Relaxed structures from a DFT study of AlCl3 adsorbed on Cu(111)

They can include metastable forms and reference structures, such as a clean host or a free molecule. Learned potentials proposed many of the starting structures, and made any amorphous part.

A slab (AlCl3Cu64), relaxed in rev-vdW-DF2 with the first 32 atoms held:
68
Lattice="10.2041 0 0 -5.102 8.837 0 0 0 22.5" pbc="T T F"
Cu 1.276 0.736 6
Cu 3.826 0.736 6
Cu 6.378 0.736 6
Cu 8.929 0.736 6
Cu 0 2.946 6
Cu 2.551 2.946 6
Cu 5.102 2.946 6
Cu 7.653 2.946 6
Cu -1.276 5.155 6
Cu 1.275 5.155 6
Cu 3.826 5.155 6
Cu 6.378 5.155 6
Cu -2.551 7.364 6
Cu 0 7.364 6
Cu 2.551 7.364 6
Cu 5.102 7.364 6
Cu 0 0 8.083
Cu 2.551 0 8.083
Cu 5.102 0 8.083
Cu 7.653 0 8.083
Cu -1.276 2.209 8.083
Cu 1.275 2.209 8.083
Cu 3.826 2.209 8.083
Cu 6.378 2.209 8.083
Cu -2.551 4.418 8.083
Cu 0 4.418 8.083
Cu 2.551 4.418 8.083
Cu 5.102 4.418 8.083
Cu -3.827 6.628 8.083
Cu -1.276 6.628 8.083
Cu 1.276 6.628 8.083
Cu 3.826 6.628 8.083
Cu -0.034 1.49 10.142
Cu 2.516 1.494 10.145
Cu 5.064 1.491 10.141
Cu 7.62 1.49 10.147
Cu 1.237 3.698 10.136
Cu 6.343 3.702 10.148
Cu -2.586 5.914 10.146
Cu -0.033 5.91 10.135
Cu -3.861 8.121 10.142
Cu -1.309 8.12 10.144
Cu -1.305 3.704 10.152
Cu 3.789 3.708 10.155
Cu 2.531 5.922 10.163
Cu 5.06 5.905 10.162
Cu 1.249 8.114 10.159
Cu 3.782 8.117 10.164
Cu 1.23 0.762 12.208
Cu 3.778 0.76 12.201
Cu 6.327 0.776 12.189
Cu 8.892 0.776 12.194
Cu -0.047 2.967 12.21
Cu 2.496 2.955 12.198
Cu 5.064 2.956 12.194
Cu 7.614 2.972 12.208
Cu -1.319 5.179 12.203
Cu 1.231 5.176 12.174
Cu 6.349 5.179 12.193
Cu -2.595 7.391 12.208
Cu -0.065 7.386 12.197
Cu 5.079 7.4 12.188
Cu 3.785 5.169 12.27
Cu 2.496 7.398 12.282
Al 2.263 5.746 14.384
Cl 2.411 7.892 14.833
Cl 4.203 4.85 14.87
Cl 0.639 4.803 15.398

A slab (AlCl3Cu64), relaxed in rev-vdW-DF2 with the first 32 atoms held:
68
Lattice="10.2041 0 0 -5.102 8.837 0 0 0 22.5" pbc="T T F"
Cu 1.276 0.736 6
Cu 3.826 0.736 6
Cu 6.378 0.736 6
Cu 8.929 0.736 6
Cu 0 2.946 6
Cu 2.551 2.946 6
Cu 5.102 2.946 6
Cu 7.653 2.946 6
Cu -1.276 5.155 6
Cu 1.275 5.155 6
Cu 3.826 5.155 6
Cu 6.378 5.155 6
Cu -2.551 7.364 6
Cu 0 7.364 6
Cu 2.551 7.364 6
Cu 5.102 7.364 6
Cu 0 0 8.083
Cu 2.551 0 8.083
Cu 5.102 0 8.083
Cu 7.653 0 8.083
Cu -1.276 2.209 8.083
Cu 1.275 2.209 8.083
Cu 3.826 2.209 8.083
Cu 6.378 2.209 8.083
Cu -2.551 4.418 8.083
Cu 0 4.418 8.083
Cu 2.551 4.418 8.083
Cu 5.102 4.418 8.083
Cu -3.827 6.628 8.083
Cu -1.276 6.628 8.083
Cu 1.276 6.628 8.083
Cu 3.826 6.628 8.083
Cu -0.036 1.492 10.143
Cu 2.516 1.49 10.143
Cu 5.07 1.491 10.143
Cu 7.619 1.491 10.14
Cu -1.313 3.7 10.141
Cu 1.237 3.698 10.146
Cu 3.793 3.699 10.148
Cu 6.347 3.7 10.148
Cu -2.594 5.922 10.144
Cu -0.025 5.92 10.14
Cu 2.516 5.911 10.149
Cu 5.069 5.91 10.15
Cu 3.792 8.123 10.141
Cu -3.849 8.113 10.164
Cu -1.31 8.111 10.182
Cu 1.231 8.115 10.162
Cu 1.228 0.777 12.189
Cu 3.783 0.786 12.185
Cu 6.338 0.777 12.19
Cu 8.883 0.765 12.199
Cu -0.045 2.967 12.207
Cu 2.508 2.973 12.209
Cu 5.059 2.972 12.214
Cu 7.608 2.965 12.208
Cu -1.318 5.178 12.165
Cu 1.238 5.163 12.193
Cu 3.784 5.172 12.207
Cu 6.327 5.164 12.193
Cu 2.525 7.386 12.194
Cu 5.04 7.384 12.194
Cu -2.611 7.385 12.29
Cu -0.027 7.381 12.277
Al -1.293 6.323 14.382
Cl 0.471 7.556 14.83
Cl -3.051 7.553 14.851
Cl -1.29 4.461 15.42

A slab (AlCl3Cu64), relaxed in rev-vdW-DF2 with the first 32 atoms held:
68
Lattice="10.2041 0 0 -5.102 8.837 0 0 0 22.5" pbc="T T F"
Cu 1.276 0.736 6
Cu 3.826 0.736 6
Cu 6.378 0.736 6
Cu 8.929 0.736 6
Cu 0 2.946 6
Cu 2.551 2.946 6
Cu 5.102 2.946 6
Cu 7.653 2.946 6
Cu -1.276 5.155 6
Cu 1.275 5.155 6
Cu 3.826 5.155 6
Cu 6.378 5.155 6
Cu -2.551 7.364 6
Cu 0 7.364 6
Cu 2.551 7.364 6
Cu 5.102 7.364 6
Cu 0 0 8.083
Cu 2.551 0 8.083
Cu 5.102 0 8.083
Cu 7.653 0 8.083
Cu -1.276 2.209 8.083
Cu 1.275 2.209 8.083
Cu 3.826 2.209 8.083
Cu 6.378 2.209 8.083
Cu -2.551 4.418 8.083
Cu 0 4.418 8.083
Cu 2.551 4.418 8.083
Cu 5.102 4.418 8.083
Cu -3.827 6.628 8.083
Cu -1.276 6.628 8.083
Cu 1.276 6.628 8.083
Cu 3.826 6.628 8.083
Cu 5.067 1.495 10.146
Cu 7.62 1.492 10.135
Cu 3.792 3.703 10.142
Cu 6.344 3.701 10.144
Cu -2.589 5.909 10.141
Cu -0.033 5.908 10.147
Cu 2.517 5.909 10.142
Cu 5.067 5.913 10.145
Cu -1.31 8.12 10.148
Cu 3.789 8.116 10.136
Cu -0.02 1.504 10.163
Cu 2.509 1.487 10.162
Cu -1.301 3.696 10.159
Cu 1.231 3.699 10.164
Cu -3.863 8.127 10.155
Cu 1.247 8.122 10.152
Cu 3.799 0.761 12.193
Cu 6.334 0.761 12.203
Cu 8.884 0.757 12.171
Cu 2.528 2.981 12.188
Cu 5.058 2.972 12.208
Cu 7.588 2.967 12.197
Cu -1.326 5.194 12.189
Cu 1.239 5.194 12.194
Cu 3.781 5.181 12.208
Cu 6.329 5.178 12.201
Cu -2.588 7.374 12.194
Cu -0.039 7.39 12.208
Cu 2.505 7.385 12.21
Cu 5.047 7.373 12.197
Cu 1.234 0.75 12.269
Cu -0.055 2.978 12.284
Al -0.289 1.316 14.383
Cl -0.144 3.462 14.835
Cl 1.653 0.421 14.868
Cl 8.292 0.369 15.394

A slab (AlCl3Cu64), relaxed in rev-vdW-DF2 with the first 32 atoms held:
68
Lattice="10.2041 0 0 -5.102 8.837 0 0 0 22.5" pbc="T T F"
Cu 1.276 0.736 6
Cu 3.826 0.736 6
Cu 6.378 0.736 6
Cu 8.929 0.736 6
Cu 0 2.946 6
Cu 2.551 2.946 6
Cu 5.102 2.946 6
Cu 7.653 2.946 6
Cu -1.276 5.155 6
Cu 1.275 5.155 6
Cu 3.826 5.155 6
Cu 6.378 5.155 6
Cu -2.551 7.364 6
Cu 0 7.364 6
Cu 2.551 7.364 6
Cu 5.102 7.364 6
Cu 0 0 8.083
Cu 2.551 0 8.083
Cu 5.102 0 8.083
Cu 7.653 0 8.083
Cu -1.276 2.209 8.083
Cu 1.275 2.209 8.083
Cu 3.826 2.209 8.083
Cu 6.378 2.209 8.083
Cu -2.551 4.418 8.083
Cu 0 4.418 8.083
Cu 2.551 4.418 8.083
Cu 5.102 4.418 8.083
Cu -3.827 6.628 8.083
Cu -1.276 6.628 8.083
Cu 1.276 6.628 8.083
Cu 3.826 6.628 8.083
Cu -0.034 1.492 10.15
Cu 2.508 1.503 10.144
Cu 5.076 1.502 10.141
Cu 7.618 1.493 10.149
Cu -1.311 3.704 10.141
Cu -2.585 5.91 10.14
Cu -0.037 5.911 10.143
Cu 2.515 5.909 10.143
Cu 5.07 5.91 10.143
Cu -3.857 8.119 10.148
Cu -1.313 8.119 10.141
Cu 1.237 8.117 10.146
Cu 3.793 8.117 10.148
Cu 1.252 3.695 10.163
Cu 3.792 3.693 10.182
Cu 6.332 3.697 10.162
Cu 1.224 0.747 12.194
Cu 6.339 0.745 12.194
Cu 3.782 0.76 12.167
Cu 8.885 0.754 12.207
Cu -0.063 2.966 12.194
Cu 7.626 2.968 12.194
Cu -1.322 5.184 12.199
Cu 1.227 5.197 12.189
Cu 3.783 5.205 12.184
Cu 6.337 5.196 12.19
Cu -2.597 7.384 12.209
Cu -0.046 7.387 12.207
Cu 2.508 7.392 12.209
Cu 5.059 7.391 12.214
Cu 2.49 2.968 12.287
Cu 5.074 2.963 12.28
Al 3.783 1.911 14.383
Cl 5.557 3.128 14.834
Cl 2.035 3.159 14.848
Cl 3.763 0.05 15.424

A slab (AlCl3Cu64), relaxed in rev-vdW-DF2 with the first 32 atoms held:
68
Lattice="10.2041 0 0 -5.102 8.837 0 0 0 22.5" pbc="T T F"
Cu 1.276 0.736 6
Cu 3.826 0.736 6
Cu 6.378 0.736 6
Cu 8.929 0.736 6
Cu 0 2.946 6
Cu 2.551 2.946 6
Cu 5.102 2.946 6
Cu 7.653 2.946 6
Cu -1.276 5.155 6
Cu 1.275 5.155 6
Cu 3.826 5.155 6
Cu 6.378 5.155 6
Cu -2.551 7.364 6
Cu 0 7.364 6
Cu 2.551 7.364 6
Cu 5.102 7.364 6
Cu 0 0 8.083
Cu 2.551 0 8.083
Cu 5.102 0 8.083
Cu 7.653 0 8.083
Cu -1.276 2.209 8.083
Cu 1.275 2.209 8.083
Cu 3.826 2.209 8.083
Cu 6.378 2.209 8.083
Cu -2.551 4.418 8.083
Cu 0 4.418 8.083
Cu 2.551 4.418 8.083
Cu 5.102 4.418 8.083
Cu -3.827 6.628 8.083
Cu -1.276 6.628 8.083
Cu 1.276 6.628 8.083
Cu 3.826 6.628 8.083
Cu -0.035 1.492 10.148
Cu 5.064 1.488 10.136
Cu 1.24 3.704 10.146
Cu 3.793 3.701 10.134
Cu -0.034 5.912 10.141
Cu 2.518 5.911 10.144
Cu -3.86 8.118 10.147
Cu -1.309 8.118 10.142
Cu 1.24 8.122 10.144
Cu 3.788 8.118 10.141
Cu 2.522 1.494 10.152
Cu 7.616 1.499 10.156
Cu -1.318 3.696 10.163
Cu 6.358 3.713 10.163
Cu -2.595 5.908 10.164
Cu 5.076 5.905 10.159
Cu 6.322 0.745 12.197
Cu 8.891 0.747 12.194
Cu 1.236 0.762 12.208
Cu 3.78 0.757 12.209
Cu -0.028 2.97 12.193
Cu 2.507 2.97 12.203
Cu 5.056 2.967 12.17
Cu -1.299 5.191 12.188
Cu 1.231 5.181 12.208
Cu 3.761 5.177 12.197
Cu -2.587 7.403 12.193
Cu -0.045 7.39 12.207
Cu 2.502 7.388 12.201
Cu 5.051 7.404 12.189
Cu 7.611 2.959 12.272
Cu 6.322 5.188 12.283
Al 6.077 3.535 14.382
Cl 6.234 5.679 14.837
Cl 8.016 2.63 14.864
Cl 4.454 2.593 15.398
